Relaxed structures: P63/mmc Ti(0001) on P63/mmc Ti2GaN(0001)

1 cell of Ti(0001) on 1 of Ti2GaN(0001), with [2-1-10] along [11-20]; the film is strained by +2.1% and +2.1% in the plane and −1.3% along its normal. The learned potential PET-MAD placed the film on the substrate, for up to three pairs of terminations. DFT then relaxed up to 6 Å on each side of the interface, with the rest of the substrate held and the rest of the film rigid, and the same atoms of each slab alone.

The interface (Ga2N2Ti9), relaxed in r2SCAN+rVV10:
13
Lattice="2.993 0 0 -1.4965 2.592 0 0 0 35.84" pbc="T T F"
Ga -0.003 1.727 6.694
Ti 1.493 0.864 8.851
N 2.988 0.001 10.004
Ti -0.005 1.729 11.16
Ga 1.496 0.864 13.295
Ti -0.004 1.732 15.438
N 2.984 0.006 16.575
Ti 1.486 0.872 17.763
Ti 0.009 1.705 20.147
Ti 1.512 0.84 22.41
Ti 0.01 1.707 24.667
Ti 1.508 0.843 26.996
Ti 0.003 1.699 29.136

The strained slab of P63/mmc Ti(0001) alone (Ti5), relaxed in r2SCAN+rVV10:
5
Lattice="2.993 0 0 -1.4965 2.592 0 0 0 22.4" pbc="T T F"
Ti 0.006 1.711 6.76
Ti 1.49 0.854 8.881
Ti -0.002 1.719 11.198
Ti 1.496 0.855 13.527
Ti -0.009 1.711 15.667

The interface (Ga2N2Ti9), relaxed in r2SCAN+rVV10:
13
Lattice="2.993 0 0 -1.4965 2.592 0 0 0 35.84" pbc="T T F"
Ti 0.001 1.725 6.829
N 0.001 0.001 7.971
Ti 1.498 0.864 9.116
Ga 0 1.728 11.251
Ti 1.494 0.866 13.394
N -1.493 2.591 14.559
Ti 0.01 1.724 15.699
Ga 1.504 0.862 17.863
Ti 0.012 1.725 20.066
Ti 0.011 0.001 22.277
Ti 0.015 1.727 24.557
Ti -1.481 2.59 26.886
Ti 0.005 1.729 29.026
